Relaxed crystal structures

Ca2Tl3Bi3 (Pmmm), relaxed in r2SCAN+rVV10:
{"group": "Pmmm", "cell": {"a": 4.823, "b": 4.852, "c": 10.04}, "sites": [["Ca", "2q", 0, 0, 0.2559], ["Tl", "1b", 0.5, 0, 0], ["Tl", "1d", 0.5, 0, 0.5], ["Tl", "1e", 0, 0.5, 0], ["Bi", "1g", 0, 0.5, 0.5], ["Bi", "2t", 0.5, 0.5, 0.2482]]}

CaSn3 (Pm-3m), relaxed in r2SCAN+rVV10:
{"group": "Pm-3m", "cell": {"a": 4.712}, "sites": [["Ca", "1a", 0, 0, 0], ["Sn", "3c", 0, 0.5, 0.5]]}

Ca3CrN3H (P63/m), relaxed in r2SCAN+rVV10:
{"group": "P6_3/m", "cell": {"a": 7.174, "c": 5.004}, "sites": [["Ca", "6h", 0.3375, 0.0848, 0.25], ["Cr", "2c", "1/3", "2/3", 0.25], ["N", "6h", 0.3137, 0.4203, 0.25], ["H", "2b", 0, 0, 0]]}

CaLa4N4H (I4/m), relaxed in r2SCAN+rVV10:
{"group": "I4/m", "cell": {"a": 8.246, "c": 5.267}, "sites": [["Ca", "2a", 0, 0, 0], ["La", "8h", 0.1873, 0.3878, 0], ["N", "8h", 0.2964, 0.0945, 0], ["H", "2b", 0, 0, 0.5]]}

Ca5HO4 (I4/m), relaxed in r2SCAN+rVV10:
{"group": "I4/m", "cell": {"a": 7.63, "c": 4.769}, "sites": [["Ca", "2a", 0, 0, 0], ["Ca", "8h", 0.1877, 0.3917, 0], ["O", "8h", 0.2981, 0.1008, 0], ["H", "2b", 0, 0, 0.5]]}

NaCa4HO4 (I4/m), relaxed in r2SCAN+rVV10:
{"group": "I4/m", "cell": {"a": 7.614, "c": 4.746}, "sites": [["Na", "2a", 0, 0, 0], ["Ca", "8h", 0.1873, 0.3879, 0], ["O", "8h", 0.3108, 0.108, 0], ["H", "2b", 0, 0, 0.5]]}

CaN (C2/m), relaxed in r2SCAN+rVV10:
{"group": "C2/m", "cell": {"a": 12.576, "b": 3.539, "c": 6.242, "beta": 94.44}, "sites": [["Ca", "4i", 0.1575, 0, 0.8876], ["Ca", "4i", 0.3546, 0, 0.5863], ["N", "4i", 0.2417, 0, 0.2478], ["N", "4i", 0.0234, 0, 0.5913]]}

Ca2ZrHO2 (P4/nmm), relaxed in r2SCAN+rVV10:
{"group": "P4/nmm", "origin": 2, "cell": {"a": 3.357, "c": 14.447}, "sites": [["H", "2a", 0.75, 0.25, 0], ["Zr", "2c", 0.25, 0.25, 0.0908], ["O", "2c", 0.25, 0.25, 0.2487], ["Ca", "2c", 0.25, 0.25, 0.7478], ["Ca", "2c", 0.25, 0.25, 0.4169], ["O", "2c", 0.25, 0.25, 0.5823]]}

Ca3La8N9H2 (C2/m), relaxed in r2SCAN+rVV10:
{"group": "C2/m", "cell": {"a": 18.836, "b": 5.229, "c": 8.224, "beta": 105.03}, "sites": [["Ca", "2a", 0, 0, 0], ["Ca", "4i", 0.3651, 0, 0.823], ["La", "4i", 0.0883, 0, 0.4622], ["La", "4i", 0.1865, 0, 0.9013], ["La", "4i", 0.2799, 0, 0.3779], ["La", "4i", 0.4572, 0, 0.2569], ["N", "2b", 0, 0.5, 0], ["N", "4i", 0.0437, 0, 0.7175], ["N", "4i", 0.2273, 0, 0.6425], ["N", "4i", 0.3179, 0, 0.0878], ["N", "4i", 0.4023, 0, 0.5528], ["H", "4i", 0.1282, 0, 0.17]]}

Ca3La8N9H2 (C2/m), relaxed in r2SCAN+rVV10:
{"group": "C2/m", "cell": {"a": 11.631, "b": 5.248, "c": 13.261, "beta": 104.92}, "sites": [["Ca", "2a", 0, 0, 0], ["Ca", "4i", 0.9135, 0, 0.3659], ["La", "4i", 0.455, 0, 0.1689], ["La", "4i", 0.3508, 0, 0.5515], ["La", "4i", 0.8287, 0, 0.7352], ["La", "4i", 0.267, 0, 0.9071], ["N", "2b", 0, 0.5, 0], ["N", "4i", 0.2354, 0, 0.0946], ["N", "4i", 0.6853, 0, 0.2802], ["N", "4i", 0.1414, 0, 0.46], ["N", "4i", 0.0395, 0, 0.8104], ["H", "4i", 0.5868, 0, 0.6335]]}

Ca3Y8N9H2 (C2/m), relaxed in r2SCAN+rVV10:
{"group": "C2/m", "cell": {"a": 11, "b": 4.873, "c": 12.586, "beta": 104.95}, "sites": [["Ca", "2a", 0, 0, 0], ["Ca", "4i", 0.3783, 0, 0.5517], ["Y", "4i", 0.4563, 0, 0.1773], ["Y", "4i", 0.8943, 0, 0.3479], ["Y", "4i", 0.8178, 0, 0.7411], ["Y", "4i", 0.2762, 0, 0.9159], ["N", "2b", 0, 0.5, 0], ["N", "4i", 0.2339, 0, 0.0935], ["N", "4i", 0.6842, 0, 0.2733], ["N", "4i", 0.5987, 0, 0.6344], ["N", "4i", 0.0431, 0, 0.8077], ["H", "4i", 0.1299, 0, 0.4557]]}

Ca3La8N9H2 (R3m), relaxed in r2SCAN+rVV10:
{"group": "R3m", "cell": {"a": 3.703, "c": 99.233}, "sites": [["Ca", "3a", 0, 0, 0], ["H", "3a", 0, 0, 0.6825], ["Ca", "3a", 0, 0, 0.3657], ["N", "3a", 0, 0, 0.0444], ["La", "3a", 0, 0, 0.7266], ["N", "3a", 0, 0, 0.4087], ["La", "3a", 0, 0, 0.0909], ["N", "3a", 0, 0, 0.7731], ["La", "3a", 0, 0, 0.4552], ["N", "3a", 0, 0, 0.1375], ["La", "3a", 0, 0, 0.8195], ["N", "3a", 0, 0, 0.5018], ["Ca", "3a", 0, 0, 0.1804], ["H", "3a", 0, 0, 0.8639], ["La", "3a", 0, 0, 0.5473], ["N", "3a", 0, 0, 0.227], ["La", "3a", 0, 0, 0.911], ["N", "3a", 0, 0, 0.5919], ["La", "3a", 0, 0, 0.2749], ["N", "3a", 0, 0, 0.9565], ["La", "3a", 0, 0, 0.6391], ["N", "3a", 0, 0, 0.321]]}

Ca3La8N9H2 (C2/m), relaxed in r2SCAN+rVV10:
{"group": "C2/m", "cell": {"a": 12.287, "b": 3.705, "c": 17.296, "beta": 89.36}, "sites": [["Ca", "2a", 0, 0, 0], ["Ca", "4i", 0.2925, 0, 0.0986], ["La", "4i", 0.5476, 0, 0.1824], ["La", "4i", 0.8185, 0, 0.2703], ["La", "4i", 0.0919, 0, 0.364], ["La", "4i", 0.3636, 0, 0.4542], ["N", "4i", 0.916, 0, 0.1251], ["N", "4i", 0.1852, 0, 0.2169], ["N", "4i", 0.458, 0, 0.3094], ["N", "4i", 0.7279, 0, 0.4057], ["N", "2c", 0, 0, 0.5], ["H", "4i", 0.6369, 0, 0.0361]]}

Ca3La8N9H2 (P-1), relaxed in r2SCAN+rVV10:
{"group": "P-1", "cell": {"a": 6.386, "b": 8.301, "c": 8.233, "alpha": 107.19, "beta": 82.45, "gamma": 74.69}, "sites": [["Ca", "1a", 0, 0, 0], ["Ca", "2i", 0.098, 0.6503, 0.1946], ["La", "2i", 0.1827, 0.2739, 0.3784], ["La", "2i", 0.2647, 0.9146, 0.5585], ["La", "2i", 0.3824, 0.5383, 0.7269], ["La", "2i", 0.478, 0.1763, 0.9034], ["N", "2i", 0.1403, 0.9562, 0.265], ["N", "2i", 0.2327, 0.5868, 0.4489], ["N", "2i", 0.3068, 0.2335, 0.6337], ["N", "2i", 0.4092, 0.8639, 0.8187], ["N", "1e", 0.5, 0.5, 0], ["H", "2i", 0.0381, 0.3212, 0.0754]]}
